Relaxed surfaces of PbSe4 (P1)

Miller indices refer to the conventional cell with roughly a = 4.8 Å, b = 4.2 Å, c = 13.9 Å, alpha = 90.0°, beta = 86.7°, gamma = 90.0°. A slab's termination, or an adsorbate's site, needn't be the most stable one. Unless it was free, the lattice is the bulk crystal's, which may come from another functional.

A (001) slab (2 Pb and 8 Se atoms), relaxed in r2SCAN+rVV10 with the first 4 atoms held:
10
Lattice="4.1734 0 0 0.0139 4.8077 0 0 0 26.4676" pbc="T T F"
Pb 2.1 0.014 11.848
Se 0.016 2.793 11.978
Se 2.096 0.418 14.651
Pb 0.023 2.428 14.79
Se 4.166 1.083 7.203
Se 2.713 2.701 8.099
Se 0.019 4.346 8.987
Se 2.059 3.623 17.48
Se 0.556 0.462 18.367
Se 2.011 2.074 19.272

A (001) slab (2 Pb and 8 Se atoms), relaxed in r2SCAN+rVV10 with the first 3 atoms held:
10
Lattice="4.1734 0 0 0.0139 4.8077 0 0 0 25.8264" pbc="T T F"
Se 2.072 3.622 12.815
Se 0.566 0.462 13.691
Se 2.047 2.062 14.62
Pb 2.071 4.802 7.22
Se 4.161 2.817 7.361
Se 2.057 0.413 9.984
Pb 4.16 2.424 10.155
Se 4.144 3.798 16.844
Se 2.659 0.617 17.762
Se 4.118 2.257 18.624
